Relaxed structures from a DFT study of these cases:
- a 2-atom Sn cluster on Ta(110)
- a single Sn adatom on Ta(110)
- a 3-atom Sn cluster on Ta(110)
- a 4-atom Sn cluster on Ta(110)
- a 5-atom Sn cluster on Ta(110)
- a 6-atom Sn cluster on Ta(110)

They can include metastable forms and reference structures, such as a clean host or a free molecule. Learned potentials proposed many of the starting structures, and made any amorphous part.

A slab (SnTa96), relaxed in r2SCAN+rVV10 with the first 48 atoms held:
97
Lattice="11.4114 -8.0691 0 7.6076 10.7588 0 0 0 25.5" pbc="T T F"
Ta 7.608 -5.379 2
Ta 10.46 -5.379 2
Ta 3.804 -2.69 2
Ta 6.657 -2.69 2
Ta 9.51 -2.69 2
Ta 12.362 -2.69 2
Ta 0 0 2
Ta 2.853 0 2
Ta 5.706 0 2
Ta 8.559 0 2
Ta 11.411 0 2
Ta 14.264 0 2
Ta 1.902 2.69 2
Ta 4.755 2.69 2
Ta 7.608 2.69 2
Ta 10.46 2.69 2
Ta 13.313 2.69 2
Ta 16.166 2.69 2
Ta 3.804 5.379 2
Ta 6.657 5.379 2
Ta 9.51 5.379 2
Ta 12.362 5.379 2
Ta 5.706 8.069 2
Ta 8.559 8.069 2
Ta 9.51 -6.724 4.329
Ta 5.706 -4.035 4.329
Ta 8.559 -4.035 4.329
Ta 11.411 -4.035 4.329
Ta 1.902 -1.345 4.329
Ta 4.755 -1.345 4.329
Ta 7.608 -1.345 4.329
Ta 10.46 -1.345 4.329
Ta 13.313 -1.345 4.329
Ta 0.951 1.345 4.329
Ta 3.804 1.345 4.329
Ta 6.657 1.345 4.329
Ta 9.51 1.345 4.329
Ta 12.362 1.345 4.329
Ta 15.215 1.345 4.329
Ta 2.853 4.035 4.329
Ta 5.706 4.035 4.329
Ta 8.559 4.035 4.329
Ta 11.411 4.035 4.329
Ta 14.264 4.035 4.329
Ta 4.755 6.724 4.329
Ta 7.608 6.724 4.329
Ta 10.46 6.724 4.329
Ta 6.657 9.414 4.329
Ta 7.611 -5.381 6.636
Ta 10.46 -5.379 6.634
Ta 3.802 -2.687 6.636
Ta 6.657 -2.69 6.626
Ta 9.512 -2.692 6.636
Ta 12.363 -2.688 6.646
Ta 0 -0.001 6.639
Ta 2.854 -0.001 6.634
Ta 5.703 0.001 6.636
Ta 8.553 -0.007 6.629
Ta 1.903 2.69 6.639
Ta 4.757 2.692 6.646
Ta 16.165 2.688 6.646
Ta 3.805 5.381 6.644
Ta 12.368 5.387 6.63
Ta 5.704 8.067 6.644
Ta 8.558 8.067 6.646
Ta 11.424 -0.006 6.655
Ta 14.265 0 6.654
Ta 7.598 2.7 6.655
Ta 10.461 2.69 6.672
Ta 13.323 2.68 6.655
Ta 6.657 5.38 6.654
Ta 9.497 5.385 6.655
Ta 9.504 -6.714 8.871
Ta 5.713 -4.024 8.863
Ta 8.562 -4.037 8.867
Ta 11.4 -4.033 8.871
Ta 7.601 -1.355 8.863
Ta 10.484 -1.371 8.886
Ta 13.34 -1.36 8.891
Ta 1.914 -1.346 8.871
Ta 4.751 -1.342 8.867
Ta 0.951 1.345 8.874
Ta 3.809 1.335 8.871
Ta 9.454 1.266 8.87
Ta 15.239 1.325 8.891
Ta 6.623 1.357 8.886
Ta 12.351 1.353 8.924
Ta 2.842 4.018 8.864
Ta 8.571 4.026 8.923
Ta 14.297 4.021 8.886
Ta 5.684 4.055 8.891
Ta 11.467 4.113 8.87
Ta 4.755 6.724 8.88
Ta 7.582 6.738 8.891
Ta 10.438 6.752 8.886
Ta 6.669 9.43 8.864
Sn 10.464 2.688 11.063

A slab (SnTa96), relaxed in RPBE with the first 48 atoms held:
97
Lattice="11.5673 -8.1793 0 7.7115 10.9058 0 0 0 25.8483" pbc="T T F"
Ta 7.712 -5.453 2.027
Ta 10.603 -5.452 2.027
Ta 3.856 -2.727 2.027
Ta 6.748 -2.727 2.027
Ta 9.64 -2.727 2.027
Ta 12.531 -2.727 2.027
Ta 0 0 2.027
Ta 2.892 0 2.027
Ta 5.784 0 2.027
Ta 8.676 0 2.027
Ta 11.567 0 2.027
Ta 14.459 0 2.027
Ta 1.928 2.727 2.027
Ta 4.82 2.727 2.027
Ta 7.712 2.727 2.027
Ta 10.603 2.727 2.027
Ta 13.495 2.727 2.027
Ta 16.387 2.727 2.027
Ta 3.856 5.452 2.027
Ta 6.748 5.452 2.027
Ta 9.64 5.452 2.027
Ta 12.531 5.452 2.027
Ta 5.784 8.179 2.027
Ta 8.676 8.179 2.027
Ta 9.64 -6.816 4.388
Ta 5.784 -4.09 4.388
Ta 8.676 -4.09 4.388
Ta 11.567 -4.09 4.388
Ta 1.928 -1.363 4.388
Ta 4.82 -1.363 4.388
Ta 7.712 -1.363 4.388
Ta 10.603 -1.363 4.388
Ta 13.495 -1.363 4.388
Ta 0.964 1.363 4.388
Ta 3.856 1.363 4.388
Ta 6.748 1.363 4.388
Ta 9.64 1.363 4.388
Ta 12.531 1.363 4.388
Ta 15.423 1.363 4.388
Ta 2.892 4.09 4.388
Ta 5.784 4.09 4.388
Ta 8.676 4.09 4.388
Ta 11.567 4.09 4.388
Ta 14.459 4.09 4.388
Ta 4.82 6.816 4.388
Ta 7.712 6.816 4.388
Ta 10.603 6.816 4.388
Ta 6.748 9.542 4.388
Ta 7.714 -5.456 6.729
Ta 10.602 -5.452 6.729
Ta 3.852 -2.725 6.729
Ta 6.748 -2.726 6.721
Ta 9.643 -2.728 6.729
Ta 12.532 -2.724 6.74
Ta 0 0 6.733
Ta 2.893 -0.001 6.729
Ta 5.781 0.003 6.729
Ta 8.673 -0.004 6.729
Ta 11.58 -0.005 6.746
Ta 14.46 0 6.743
Ta 1.928 2.727 6.733
Ta 4.822 2.728 6.74
Ta 7.703 2.737 6.747
Ta 13.504 2.716 6.746
Ta 16.385 2.725 6.74
Ta 3.857 5.454 6.739
Ta 6.747 5.453 6.744
Ta 9.627 5.458 6.747
Ta 12.534 5.457 6.729
Ta 5.783 8.178 6.739
Ta 8.674 8.177 6.74
Ta 10.603 2.727 6.764
Ta 9.633 -6.806 8.986
Ta 5.788 -4.083 8.973
Ta 8.681 -4.093 8.98
Ta 11.556 -4.087 8.986
Ta 1.939 -1.366 8.986
Ta 4.815 -1.36 8.98
Ta 7.707 -1.37 8.973
Ta 10.622 -1.384 8.997
Ta 13.517 -1.371 8.998
Ta 9.604 1.313 8.999
Ta 15.438 1.345 8.998
Ta 0.964 1.363 8.988
Ta 3.862 1.354 8.986
Ta 6.723 1.374 8.997
Ta 12.502 1.384 9.03
Ta 2.881 4.075 8.981
Ta 5.769 4.108 8.998
Ta 8.705 4.069 9.03
Ta 11.603 4.14 8.998
Ta 14.485 4.079 8.997
Ta 4.819 6.816 8.994
Ta 7.69 6.824 8.998
Ta 10.585 6.836 8.997
Ta 6.758 9.557 8.981
Sn 10.6 2.729 11.304

A slab (SnTa96), relaxed in PBEsol with the first 48 atoms held:
97
Lattice="11.3674 -8.038 0 7.5783 10.7173 0 0 0 25.4016" pbc="T T F"
Ta 7.579 -5.358 1.992
Ta 10.42 -5.358 1.992
Ta 3.789 -2.68 1.992
Ta 6.631 -2.68 1.992
Ta 9.473 -2.68 1.992
Ta 12.314 -2.68 1.992
Ta 0 0 1.992
Ta 2.842 0 1.992
Ta 5.684 0 1.992
Ta 8.526 0 1.992
Ta 11.367 0 1.992
Ta 14.209 0 1.992
Ta 1.895 2.68 1.992
Ta 4.737 2.68 1.992
Ta 7.579 2.68 1.992
Ta 10.42 2.68 1.992
Ta 13.262 2.68 1.992
Ta 16.104 2.68 1.992
Ta 3.789 5.358 1.992
Ta 6.631 5.358 1.992
Ta 9.473 5.358 1.992
Ta 12.314 5.358 1.992
Ta 5.684 8.038 1.992
Ta 8.526 8.038 1.992
Ta 9.473 -6.698 4.312
Ta 5.684 -4.019 4.312
Ta 8.526 -4.019 4.312
Ta 11.367 -4.019 4.312
Ta 1.895 -1.34 4.312
Ta 4.737 -1.34 4.312
Ta 7.579 -1.34 4.312
Ta 10.42 -1.34 4.312
Ta 13.262 -1.34 4.312
Ta 0.947 1.34 4.312
Ta 3.789 1.34 4.312
Ta 6.631 1.34 4.312
Ta 9.473 1.34 4.312
Ta 12.314 1.34 4.312
Ta 15.156 1.34 4.312
Ta 2.842 4.019 4.312
Ta 5.684 4.019 4.312
Ta 8.526 4.019 4.312
Ta 11.367 4.019 4.312
Ta 14.209 4.019 4.312
Ta 4.737 6.698 4.312
Ta 7.579 6.698 4.312
Ta 10.42 6.698 4.312
Ta 6.631 9.378 4.312
Ta 10.42 -5.358 6.61
Ta 3.785 -2.678 6.61
Ta 6.631 -2.679 6.602
Ta 9.477 -2.681 6.61
Ta 12.316 -2.677 6.621
Ta -0.001 -0.001 6.616
Ta 2.842 0 6.61
Ta 5.681 0.004 6.61
Ta 8.523 -0.004 6.606
Ta 11.383 -0.004 6.629
Ta 14.209 0 6.629
Ta 1.895 2.68 6.616
Ta 4.738 2.682 6.621
Ta 7.569 2.693 6.629
Ta 10.42 2.679 6.646
Ta 13.271 2.666 6.629
Ta 16.102 2.677 6.621
Ta 3.791 5.361 6.62
Ta 6.631 5.359 6.629
Ta 9.457 5.363 6.63
Ta 12.317 5.363 6.607
Ta 15.159 5.355 6.61
Ta 5.682 8.036 6.62
Ta 8.524 8.035 6.622
Ta 9.468 -6.689 8.836
Ta 5.69 -4.01 8.826
Ta 8.529 -4.021 8.828
Ta 11.357 -4.017 8.836
Ta 10.443 -1.362 8.845
Ta 1.905 -1.341 8.836
Ta 4.733 -1.337 8.828
Ta 7.572 -1.348 8.826
Ta 0.947 1.34 8.84
Ta 3.794 1.331 8.836
Ta 9.424 1.271 8.835
Ta 6.602 1.353 8.845
Ta 2.833 4.007 8.834
Ta 14.238 4.005 8.845
Ta 11.416 4.088 8.835
Ta 4.737 6.698 8.846
Ta 10.398 6.721 8.845
Ta 6.64 9.39 8.834
Ta 13.285 -1.352 8.854
Ta 12.304 1.347 8.889
Ta 15.175 1.322 8.854
Ta 5.665 4.037 8.854
Ta 8.537 4.011 8.889
Ta 7.555 6.71 8.854
Sn 10.422 2.678 11.046

A slab (Sn2Ta96), relaxed in r2SCAN+rVV10 with the first 48 atoms held:
98
Lattice="11.4114 -8.0691 0 7.6076 10.7588 0 0 0 25.5" pbc="T T F"
Ta 7.608 -5.379 2
Ta 10.46 -5.379 2
Ta 3.804 -2.69 2
Ta 6.657 -2.69 2
Ta 9.51 -2.69 2
Ta 12.362 -2.69 2
Ta 0 0 2
Ta 2.853 0 2
Ta 5.706 0 2
Ta 8.559 0 2
Ta 11.411 0 2
Ta 14.264 0 2
Ta 1.902 2.69 2
Ta 4.755 2.69 2
Ta 7.608 2.69 2
Ta 10.46 2.69 2
Ta 13.313 2.69 2
Ta 16.166 2.69 2
Ta 3.804 5.379 2
Ta 6.657 5.379 2
Ta 9.51 5.379 2
Ta 12.362 5.379 2
Ta 5.706 8.069 2
Ta 8.559 8.069 2
Ta 9.51 -6.724 4.329
Ta 5.706 -4.035 4.329
Ta 8.559 -4.035 4.329
Ta 11.411 -4.035 4.329
Ta 1.902 -1.345 4.329
Ta 4.755 -1.345 4.329
Ta 7.608 -1.345 4.329
Ta 10.46 -1.345 4.329
Ta 13.313 -1.345 4.329
Ta 0.951 1.345 4.329
Ta 3.804 1.345 4.329
Ta 6.657 1.345 4.329
Ta 9.51 1.345 4.329
Ta 12.362 1.345 4.329
Ta 15.215 1.345 4.329
Ta 2.853 4.035 4.329
Ta 5.706 4.035 4.329
Ta 8.559 4.035 4.329
Ta 11.411 4.035 4.329
Ta 14.264 4.035 4.329
Ta 4.755 6.724 4.329
Ta 7.608 6.724 4.329
Ta 10.46 6.724 4.329
Ta 6.657 9.414 4.329
Ta 7.613 -5.382 6.628
Ta 10.46 -5.379 6.633
Ta 13.313 -5.376 6.643
Ta 3.802 -2.687 6.628
Ta 6.659 -2.693 6.628
Ta 9.513 -2.693 6.636
Ta 0.001 -0.001 6.633
Ta 2.848 0.002 6.628
Ta 5.696 -0.01 6.622
Ta 8.561 -0.013 6.642
Ta 16.167 2.685 6.643
Ta 9.508 5.392 6.642
Ta 12.372 5.389 6.622
Ta 8.556 8.072 6.636
Ta 12.366 -2.684 6.651
Ta 11.421 0.001 6.669
Ta 14.265 -0.002 6.652
Ta 4.747 2.702 6.651
Ta 7.601 2.693 6.665
Ta 10.467 2.686 6.665
Ta 13.321 2.678 6.651
Ta 3.804 5.381 6.652
Ta 6.648 5.378 6.669
Ta 5.702 8.063 6.651
Ta 9.513 -6.722 8.876
Ta 5.722 -4.029 8.863
Ta 8.556 -4.034 8.866
Ta 11.396 -4.046 8.867
Ta 14.248 -4.027 8.881
Ta 4.739 -1.351 8.864
Ta 7.614 -1.372 8.885
Ta 10.491 -1.391 8.893
Ta 1.906 -1.345 8.866
Ta 13.334 -1.341 8.894
Ta 16.146 -1.349 8.895
Ta 0.949 1.342 8.877
Ta 3.769 1.347 8.873
Ta 6.586 1.269 8.868
Ta 9.467 1.268 8.899
Ta 15.232 1.337 8.881
Ta 12.344 1.372 8.935
Ta 5.725 4.008 8.934
Ta 14.299 4.032 8.873
Ta 8.602 4.112 8.899
Ta 11.483 4.109 8.869
Ta 7.578 6.77 8.893
Ta 10.456 6.751 8.885
Ta 6.673 9.425 8.867
Sn 7.586 2.573 11.158
Sn 10.483 2.806 11.159

A slab (Sn2Ta96), relaxed in RPBE with the first 48 atoms held:
98
Lattice="11.5673 -8.1793 0 7.7115 10.9058 0 0 0 25.8483" pbc="T T F"
Ta 7.712 -5.453 2.027
Ta 10.603 -5.452 2.027
Ta 3.856 -2.727 2.027
Ta 6.748 -2.727 2.027
Ta 9.64 -2.727 2.027
Ta 12.531 -2.727 2.027
Ta 0 0 2.027
Ta 2.892 0 2.027
Ta 5.784 0 2.027
Ta 8.676 0 2.027
Ta 11.567 0 2.027
Ta 14.459 0 2.027
Ta 1.928 2.727 2.027
Ta 4.82 2.727 2.027
Ta 7.712 2.727 2.027
Ta 10.603 2.727 2.027
Ta 13.495 2.727 2.027
Ta 16.387 2.727 2.027
Ta 3.856 5.452 2.027
Ta 6.748 5.452 2.027
Ta 9.64 5.452 2.027
Ta 12.531 5.452 2.027
Ta 5.784 8.179 2.027
Ta 8.676 8.179 2.027
Ta 9.64 -6.816 4.388
Ta 5.784 -4.09 4.388
Ta 8.676 -4.09 4.388
Ta 11.567 -4.09 4.388
Ta 1.928 -1.363 4.388
Ta 4.82 -1.363 4.388
Ta 7.712 -1.363 4.388
Ta 10.603 -1.363 4.388
Ta 13.495 -1.363 4.388
Ta 0.964 1.363 4.388
Ta 3.856 1.363 4.388
Ta 6.748 1.363 4.388
Ta 9.64 1.363 4.388
Ta 12.531 1.363 4.388
Ta 15.423 1.363 4.388
Ta 2.892 4.09 4.388
Ta 5.784 4.09 4.388
Ta 8.676 4.09 4.388
Ta 11.567 4.09 4.388
Ta 14.459 4.09 4.388
Ta 4.82 6.816 4.388
Ta 7.712 6.816 4.388
Ta 10.603 6.816 4.388
Ta 6.748 9.542 4.388
Ta 7.716 -5.455 6.723
Ta 10.602 -5.451 6.729
Ta 13.492 -5.448 6.737
Ta 3.854 -2.725 6.722
Ta 6.749 -2.727 6.722
Ta 9.639 -2.725 6.731
Ta 12.531 -2.719 6.745
Ta 15.421 -2.725 6.743
Ta 0.002 -0.002 6.729
Ta 2.887 0.002 6.723
Ta 5.775 -0.005 6.719
Ta 8.68 -0.005 6.742
Ta 14.462 -0.002 6.743
Ta 4.809 2.736 6.741
Ta 13.506 2.717 6.741
Ta 16.39 2.721 6.737
Ta 9.635 5.458 6.742
Ta 12.54 5.458 6.719
Ta 5.783 8.172 6.746
Ta 8.676 8.178 6.731
Ta 11.574 0.005 6.758
Ta 7.704 2.731 6.754
Ta 10.611 2.722 6.753
Ta 6.741 5.448 6.758
Ta 9.644 -6.817 8.99
Ta 12.527 -6.815 8.99
Ta 5.799 -4.087 8.975
Ta 8.67 -4.088 8.98
Ta 11.551 -4.094 8.982
Ta 14.443 -4.08 8.991
Ta 1.933 -1.365 8.98
Ta 4.805 -1.365 8.975
Ta 7.712 -1.381 8.997
Ta 10.617 -1.385 8.997
Ta 13.513 -1.356 9.002
Ta 16.369 -1.371 9.003
Ta 6.689 1.315 8.991
Ta 9.604 1.34 9.037
Ta 3.825 1.363 8.988
Ta 12.509 1.403 9.032
Ta 15.44 1.354 8.991
Ta 5.806 4.05 9.032
Ta 8.711 4.114 9.037
Ta 11.626 4.138 8.99
Ta 14.49 4.09 8.988
Ta 7.698 6.839 8.997
Ta 10.604 6.835 8.997
Ta 6.764 9.547 8.983
Sn 7.669 2.557 11.399
Sn 10.649 2.896 11.4

A slab (Sn2Ta96), relaxed in PBEsol with the first 48 atoms held:
98
Lattice="11.3674 -8.038 0 7.5783 10.7173 0 0 0 25.4016" pbc="T T F"
Ta 7.579 -5.358 1.992
Ta 10.42 -5.358 1.992
Ta 3.789 -2.68 1.992
Ta 6.631 -2.68 1.992
Ta 9.473 -2.68 1.992
Ta 12.314 -2.68 1.992
Ta 0 0 1.992
Ta 2.842 0 1.992
Ta 5.684 0 1.992
Ta 8.526 0 1.992
Ta 11.367 0 1.992
Ta 14.209 0 1.992
Ta 1.895 2.68 1.992
Ta 4.737 2.68 1.992
Ta 7.579 2.68 1.992
Ta 10.42 2.68 1.992
Ta 13.262 2.68 1.992
Ta 16.104 2.68 1.992
Ta 3.789 5.358 1.992
Ta 6.631 5.358 1.992
Ta 9.473 5.358 1.992
Ta 12.314 5.358 1.992
Ta 5.684 8.038 1.992
Ta 8.526 8.038 1.992
Ta 9.473 -6.698 4.312
Ta 5.684 -4.019 4.312
Ta 8.526 -4.019 4.312
Ta 11.367 -4.019 4.312
Ta 1.895 -1.34 4.312
Ta 4.737 -1.34 4.312
Ta 7.579 -1.34 4.312
Ta 10.42 -1.34 4.312
Ta 13.262 -1.34 4.312
Ta 0.947 1.34 4.312
Ta 3.789 1.34 4.312
Ta 6.631 1.34 4.312
Ta 9.473 1.34 4.312
Ta 12.314 1.34 4.312
Ta 15.156 1.34 4.312
Ta 2.842 4.019 4.312
Ta 5.684 4.019 4.312
Ta 8.526 4.019 4.312
Ta 11.367 4.019 4.312
Ta 14.209 4.019 4.312
Ta 4.737 6.698 4.312
Ta 7.579 6.698 4.312
Ta 10.42 6.698 4.312
Ta 6.631 9.378 4.312
Ta 7.582 -5.363 6.604
Ta 10.42 -5.357 6.61
Ta 13.261 -5.353 6.619
Ta 3.787 -2.678 6.602
Ta 6.633 -2.681 6.602
Ta 9.474 -2.68 6.611
Ta 12.318 -2.674 6.626
Ta 0.001 -0.002 6.61
Ta 2.838 0.004 6.603
Ta 5.676 -0.005 6.598
Ta 8.53 -0.008 6.617
Ta 11.377 0.002 6.642
Ta 14.209 -0.002 6.628
Ta 4.729 2.692 6.626
Ta 7.572 2.686 6.641
Ta 10.426 2.673 6.641
Ta 13.269 2.667 6.626
Ta 16.105 2.674 6.619
Ta 3.789 5.361 6.628
Ta 6.621 5.357 6.642
Ta 9.468 5.367 6.618
Ta 12.322 5.364 6.598
Ta 5.681 8.033 6.626
Ta 8.524 8.039 6.611
Ta 9.476 -6.699 8.84
Ta 12.311 -6.698 8.84
Ta 5.698 -4.014 8.826
Ta 8.521 -4.018 8.828
Ta 11.354 -4.026 8.836
Ta 14.197 -4.011 8.845
Ta 7.583 -1.36 8.843
Ta 1.899 -1.34 8.828
Ta 4.722 -1.344 8.825
Ta 3.758 1.342 8.838
Ta 6.567 1.275 8.834
Ta 15.168 1.332 8.845
Ta 14.239 4.018 8.838
Ta 11.431 4.084 8.835
Ta 10.415 6.719 8.843
Ta 6.644 9.385 8.836
Ta 10.445 -1.379 8.85
Ta 13.279 -1.336 8.857
Ta 16.086 -1.343 8.857
Ta 9.432 1.269 8.87
Ta 12.292 1.365 8.894
Ta 5.706 3.995 8.894
Ta 8.565 4.09 8.871
Ta 7.553 6.738 8.85
Sn 7.547 2.57 11.137
Sn 10.451 2.788 11.137

A slab (Sn3Ta96), relaxed in r2SCAN+rVV10 with the first 48 atoms held:
99
Lattice="11.4114 -8.0691 0 7.6076 10.7588 0 0 0 25.5" pbc="T T F"
Ta 7.608 -5.379 2
Ta 10.46 -5.379 2
Ta 3.804 -2.69 2
Ta 6.657 -2.69 2
Ta 9.51 -2.69 2
Ta 12.362 -2.69 2
Ta 0 0 2
Ta 2.853 0 2
Ta 5.706 0 2
Ta 8.559 0 2
Ta 11.411 0 2
Ta 14.264 0 2
Ta 1.902 2.69 2
Ta 4.755 2.69 2
Ta 7.608 2.69 2
Ta 10.46 2.69 2
Ta 13.313 2.69 2
Ta 16.166 2.69 2
Ta 3.804 5.379 2
Ta 6.657 5.379 2
Ta 9.51 5.379 2
Ta 12.362 5.379 2
Ta 5.706 8.069 2
Ta 8.559 8.069 2
Ta 9.51 -6.724 4.329
Ta 5.706 -4.035 4.329
Ta 8.559 -4.035 4.329
Ta 11.411 -4.035 4.329
Ta 1.902 -1.345 4.329
Ta 4.755 -1.345 4.329
Ta 7.608 -1.345 4.329
Ta 10.46 -1.345 4.329
Ta 13.313 -1.345 4.329
Ta 0.951 1.345 4.329
Ta 3.804 1.345 4.329
Ta 6.657 1.345 4.329
Ta 9.51 1.345 4.329
Ta 12.362 1.345 4.329
Ta 15.215 1.345 4.329
Ta 2.853 4.035 4.329
Ta 5.706 4.035 4.329
Ta 8.559 4.035 4.329
Ta 11.411 4.035 4.329
Ta 14.264 4.035 4.329
Ta 4.755 6.724 4.329
Ta 7.608 6.724 4.329
Ta 10.46 6.724 4.329
Ta 6.657 9.414 4.329
Ta 11.409 -8.066 6.64
Ta 7.607 -5.379 6.637
Ta 10.455 -5.376 6.632
Ta 13.31 -5.378 6.64
Ta 3.806 -2.683 6.627
Ta 6.659 -2.691 6.629
Ta 9.509 -2.689 6.637
Ta 12.364 -2.688 6.647
Ta 2.846 0.005 6.627
Ta 5.7 -0.004 6.627
Ta 8.562 -0.013 6.633
Ta 4.744 2.698 6.646
Ta 16.165 2.688 6.647
Ta 12.376 5.38 6.633
Ta 8.548 8.077 6.647
Ta 11.424 -0.007 6.66
Ta 14.27 -0.004 6.653
Ta 7.601 2.683 6.663
Ta 10.48 2.676 6.657
Ta 13.324 2.68 6.66
Ta 3.805 5.382 6.655
Ta 6.647 5.386 6.665
Ta 9.514 5.388 6.663
Ta 5.704 8.068 6.655
Ta 9.514 -6.703 8.875
Ta 5.721 -4.033 8.879
Ta 8.546 -4.026 8.871
Ta 11.393 -4.046 8.875
Ta 14.245 -4.036 8.88
Ta 7.611 -1.36 8.879
Ta 10.494 -1.381 8.885
Ta 13.332 -1.36 8.89
Ta 1.887 -1.32 8.87
Ta 4.743 -1.337 8.857
Ta 16.157 -1.338 8.902
Ta 0.953 1.344 8.882
Ta 6.601 1.299 8.907
Ta 9.462 1.273 8.897
Ta 12.379 1.332 8.933
Ta 15.236 1.332 8.89
Ta 3.776 1.352 8.87
Ta 18.063 1.363 8.88
Ta 5.694 4.026 8.896
Ta 8.57 4.028 8.886
Ta 14.31 4.015 8.885
Ta 11.464 4.103 8.897
Ta 7.611 6.738 8.896
Ta 10.485 6.793 8.907
Sn 7.707 2.54 11.249
Sn 10.67 2.541 11.238
Sn 9.688 5.337 11.25

A slab (Sn3Ta96), relaxed in r2SCAN+rVV10 with the first 48 atoms held:
99
Lattice="11.4114 -8.0691 0 7.6076 10.7588 0 0 0 25.5" pbc="T T F"
Ta 7.608 -5.379 2
Ta 10.46 -5.379 2
Ta 3.804 -2.69 2
Ta 6.657 -2.69 2
Ta 9.51 -2.69 2
Ta 12.362 -2.69 2
Ta 0 0 2
Ta 2.853 0 2
Ta 5.706 0 2
Ta 8.559 0 2
Ta 11.411 0 2
Ta 14.264 0 2
Ta 1.902 2.69 2
Ta 4.755 2.69 2
Ta 7.608 2.69 2
Ta 10.46 2.69 2
Ta 13.313 2.69 2
Ta 16.166 2.69 2
Ta 3.804 5.379 2
Ta 6.657 5.379 2
Ta 9.51 5.379 2
Ta 12.362 5.379 2
Ta 5.706 8.069 2
Ta 8.559 8.069 2
Ta 9.51 -6.724 4.329
Ta 5.706 -4.035 4.329
Ta 8.559 -4.035 4.329
Ta 11.411 -4.035 4.329
Ta 1.902 -1.345 4.329
Ta 4.755 -1.345 4.329
Ta 7.608 -1.345 4.329
Ta 10.46 -1.345 4.329
Ta 13.313 -1.345 4.329
Ta 0.951 1.345 4.329
Ta 3.804 1.345 4.329
Ta 6.657 1.345 4.329
Ta 9.51 1.345 4.329
Ta 12.362 1.345 4.329
Ta 15.215 1.345 4.329
Ta 2.853 4.035 4.329
Ta 5.706 4.035 4.329
Ta 8.559 4.035 4.329
Ta 11.411 4.035 4.329
Ta 14.264 4.035 4.329
Ta 4.755 6.724 4.329
Ta 7.608 6.724 4.329
Ta 10.46 6.724 4.329
Ta 6.657 9.414 4.329
Ta 7.618 -5.371 6.621
Ta 10.467 -5.38 6.628
Ta 3.808 -2.677 6.621
Ta 6.654 -2.694 6.636
Ta 9.51 -2.694 6.625
Ta 12.365 -2.693 6.634
Ta 2.85 0.006 6.627
Ta 5.702 -0.001 6.625
Ta 8.548 -0.015 6.616
Ta 11.414 -0.008 6.648
Ta 1.903 2.691 6.63
Ta 4.75 2.691 6.634
Ta 7.599 2.69 6.648
Ta 7.604 10.753 6.648
Ta 14.272 0 6.667
Ta 10.461 2.69 6.67
Ta 13.312 2.685 6.681
Ta 16.173 2.676 6.657
Ta 3.81 5.389 6.657
Ta 6.654 5.387 6.667
Ta 9.506 5.377 6.681
Ta 12.372 5.394 6.653
Ta 5.706 8.069 6.658
Ta 8.543 8.071 6.657
Ta 9.569 -6.72 8.871
Ta 5.706 -4.034 8.93
Ta 8.558 -4.027 8.863
Ta 11.417 -4.039 8.872
Ta 7.599 -1.358 8.867
Ta 10.455 -1.378 8.876
Ta 13.322 -1.386 8.881
Ta 1.887 -1.287 8.871
Ta 4.762 -1.343 8.863
Ta 3.798 1.349 8.872
Ta 6.628 1.329 8.876
Ta 9.449 1.26 8.868
Ta 12.311 1.282 8.928
Ta 0.955 1.35 8.881
Ta 15.178 1.361 8.931
Ta 2.848 4.027 8.873
Ta 5.664 4.029 8.881
Ta 8.516 3.965 8.927
Ta 11.467 4.113 8.945
Ta 14.369 4.088 8.877
Ta 4.773 6.75 8.903
Ta 7.636 6.695 8.931
Ta 10.476 6.841 8.877
Ta 6.645 9.397 8.9
Sn 13.275 2.897 11.17
Sn 9.718 5.412 11.169
Sn 10.336 2.513 11.286
